Relaxed structures from a DFT study of the Σ85 (920)[001] symmetric tilt grain boundary in fcc Rh

They can include metastable forms and reference structures, such as a clean host or a free molecule. Learned potentials proposed many of the starting structures, and made any amorphous part.

The cleaved cell (Rh138, net moment 4 μB), relaxed in r2SCAN with forces of up to 0.15 eV/Å left:
138
Lattice="3.8006 0 0 -1.9003 17.52 0 0 0 42.1297" pbc="T T F"
Rh 0.001 9.523 6.427
Rh 1.901 11.33 6.795
Rh 0.001 13.141 7.184
Rh 1.901 15.019 7.57
Rh 0.001 7.26 7.811
Rh 0.001 16.868 7.975
Rh 1.901 9.033 8.11
Rh 0.001 1.2 8.376
Rh 0.001 10.911 8.573
Rh 1.901 3.067 8.775
Rh 1.901 12.794 8.977
Rh 0.001 4.961 9.125
Rh 0.001 14.62 9.351
Rh 1.901 6.784 9.526
Rh 1.901 16.474 9.751
Rh 0.001 8.665 9.987
Rh 1.901 0.82 10.154
Rh 1.901 10.524 10.416
Rh 0.001 2.67 10.54
Rh 0.001 12.364 10.818
Rh 1.901 4.528 10.946
Rh 1.901 14.22 11.223
Rh 0.001 6.384 11.383
Rh 0.001 16.067 11.617
Rh 1.901 8.237 11.836
Rh 0.001 0.384 12.021
Rh 0.001 10.084 12.247
Rh 1.901 2.246 12.409
Rh 1.901 11.951 12.671
Rh 0.001 4.102 12.806
Rh 0.001 13.803 13.104
Rh 1.901 5.944 13.239
Rh 1.901 15.644 13.485
Rh 0.001 7.804 13.656
Rh 0.001 17.504 13.888
Rh 1.901 9.682 14.091
Rh 0.001 1.834 14.278
Rh 0.001 11.545 14.522
Rh 1.901 3.675 14.666
Rh 1.901 13.386 14.967
Rh 0.001 5.533 15.096
Rh 0.001 15.235 15.362
Rh 1.901 7.402 15.492
Rh 1.901 17.076 15.725
Rh 0.001 9.28 15.916
Rh 1.901 1.411 16.138
Rh 1.901 11.125 16.389
Rh 0.001 3.27 16.535
Rh 0.001 12.974 16.83
Rh 1.901 5.124 16.933
Rh 1.901 14.818 17.239
Rh 0.001 6.969 17.332
Rh 0.001 16.649 17.613
Rh 1.901 8.818 17.728
Rh 0.001 0.964 17.972
Rh 0.001 10.733 18.219
Rh 1.901 2.879 18.361
Rh 0.001 4.739 18.83
Rh 1.901 12.593 18.772
Rh 0.001 14.353 19.145
Rh 1.901 6.485 19.19
Rh 0.001 8.45 19.521
Rh 1.901 16.289 19.462
Rh 1.901 0.672 19.851
Rh 1.901 10.303 19.921
Rh 0.001 2.501 20.019
Rh 0.001 12.066 20.808
Rh 1.901 4.272 21.15
Rh 0.001 6.213 21.158
Rh 1.901 8.043 21.155
Rh 1.901 14.061 21.192
Rh 0.001 15.927 21.177
Rh 0.001 2.517 22.305
Rh 1.901 10.461 22.343
Rh 1.901 0.683 22.478
Rh 0.001 8.53 22.768
Rh 1.901 16.288 22.875
Rh 1.901 6.528 23.128
Rh 0.001 14.339 23.182
Rh 0.001 4.768 23.483
Rh 1.901 12.619 23.657
Rh 1.901 2.908 23.954
Rh 0.001 10.766 24.099
Rh 0.001 0.985 24.355
Rh 1.901 8.872 24.558
Rh 0.001 16.674 24.724
Rh 0.001 7.015 24.966
Rh 1.901 14.852 25.112
Rh 1.901 5.159 25.375
Rh 0.001 13.002 25.515
Rh 0.001 3.302 25.779
Rh 1.901 11.149 25.948
Rh 1.901 1.427 26.186
Rh 0.001 9.315 26.393
Rh 1.901 17.105 26.62
Rh 1.901 7.447 26.803
Rh 0.001 15.262 26.985
Rh 0.001 5.57 27.204
Rh 1.901 13.409 27.369
Rh 1.901 3.713 27.64
Rh 0.001 11.565 27.825
Rh 0.001 1.87 28.027
Rh 1.901 9.72 28.238
Rh 1.901 -0.001 28.449
Rh 0.001 7.864 28.638
Rh 1.901 15.65 28.864
Rh 1.901 6.001 29.049
Rh 0.001 13.819 29.259
Rh 0.001 4.131 29.476
Rh 1.901 11.984 29.687
Rh 1.901 2.271 29.889
Rh 0.001 10.12 30.099
Rh 0.001 0.419 30.287
Rh 1.901 8.259 30.5
Rh 0.001 16.097 30.712
Rh 0.001 6.424 30.91
Rh 1.901 14.241 31.14
Rh 1.901 4.558 31.32
Rh 0.001 12.392 31.547
Rh 0.001 2.697 31.738
Rh 1.901 10.553 31.968
Rh 1.901 0.864 32.138
Rh 0.001 8.692 32.365
Rh 1.901 16.521 32.555
Rh 1.901 6.82 32.774
Rh 0.001 14.633 33.008
Rh 0.001 4.986 33.158
Rh 1.901 12.814 33.377
Rh 1.901 3.117 33.565
Rh 0.001 10.937 33.737
Rh 0.001 1.204 34.032
Rh 1.901 9.077 34.135
Rh 0.001 16.922 34.369
Rh 0.001 7.224 34.548
Rh 1.901 15.106 34.701
Rh 1.901 5.346 34.948
Rh 0.001 3.505 35.335
Rh 1.901 1.697 35.703
